Relaxed structures: AlAs/Al0.875Ga0.125As0.875Sb0.125 on GaAs(001)

Each layer is strained to the substrate's lattice, and an alloy is one quasirandom cell.

A superlattice of the two layers (Al45As44Ga3Sb4), relaxed in r2SCAN:
96
Lattice="7.9917 0 0 0 7.9917 0 0 0 34.4272" pbc="T T T"
Al 0.002 0.009 0.668
Al 0.028 3.99 0.705
Al 3.996 0.103 0.76
Al 3.969 3.904 0.802
As 1.974 0.021 2.138
As 6.019 0.022 2.132
As 6.019 3.979 2.138
As 1.972 3.977 2.19
Al 5.996 5.996 3.537
Al 1.972 1.987 3.594
Al 6.02 1.999 3.575
Al 1.995 6.007 3.555
As 4.001 1.995 4.97
As 7.987 1.995 5.019
As 4 5.998 4.962
As 7.987 5.998 4.97
Al -0.001 4.007 6.402
Al 3.996 3.998 6.384
Al 3.998 7.991 6.388
Al 7.989 7.981 6.407
As 2.002 3.999 7.81
As 5.989 3.999 7.81
As 2.002 7.988 7.81
As 5.989 7.988 7.811
Al 1.998 1.997 9.226
Al 5.993 1.995 9.221
Al 2 5.994 9.23
Al 5.992 5.996 9.225
As 3.999 1.993 10.64
As 7.988 1.993 10.641
As 3.999 5.998 10.639
As 7.988 5.997 10.641
Al 4.006 3.998 12.043
Al 7.98 3.996 12.051
Al 3.997 7.988 12.062
Al 7.99 7.99 12.067
As 2.003 3.999 13.433
As 5.987 3.999 13.481
As 2.001 7.986 13.48
As 5.989 7.986 13.487
Al 2.011 2.02 14.856
Al 5.979 1.997 14.895
Al 1.999 5.968 14.876
Al 5.99 5.992 14.913
As 0.019 2.024 16.255
As 3.975 2.02 16.312
As 0.018 5.966 16.308
As 3.975 5.967 16.319
Al 0.096 0.026 17.637
Al 0.006 3.965 17.741
Ga 3.909 7.99 17.701
Al 3.987 3.992 17.782
As 1.967 0.027 19.185
Sb 6.017 0.019 19.187
As 1.976 3.971 19.191
As 6.013 3.958 19.181
Al 1.899 5.994 20.564
Al 1.989 2.002 20.663
Al 6.105 5.883 20.653
Al 5.992 2.09 20.755
As 0.019 2.011 22.137
As 3.97 2.016 22.133
As 0.029 5.979 22.138
Sb 3.979 5.986 22.117
Al -0.001 0.003 23.555
Al 3.998 0.095 23.637
Al 0.015 3.992 23.575
Al 3.982 3.91 23.656
As 1.979 0.017 25.018
As 6.014 0.016 25.021
As 1.979 3.976 25.021
As 6.011 3.984 25.022
Al 1.986 2.008 26.442
Ga 1.998 5.98 26.418
Al 5.993 5.997 26.435
Al 6.006 1.999 26.456
As 0.013 2.021 27.849
As 3.982 2.017 27.857
As 0.01 5.975 27.854
As 3.983 5.977 27.856
Al 0.093 0.016 29.209
Al 0.006 3.981 29.299
Al 3.988 3.996 29.32
Ga 3.915 7.99 29.251
As 1.976 0.025 30.739
As 1.982 3.978 30.738
As 6.007 3.967 30.732
Sb 6.012 0.013 30.755
Al 1.907 5.994 32.119
Al 1.993 2.007 32.208
Al 6.1 5.878 32.222
Al 5.99 2.098 32.306
As 0.022 2.018 33.681
As 3.967 2.024 33.686
As 0.036 5.976 33.692
Sb 3.974 5.98 33.689
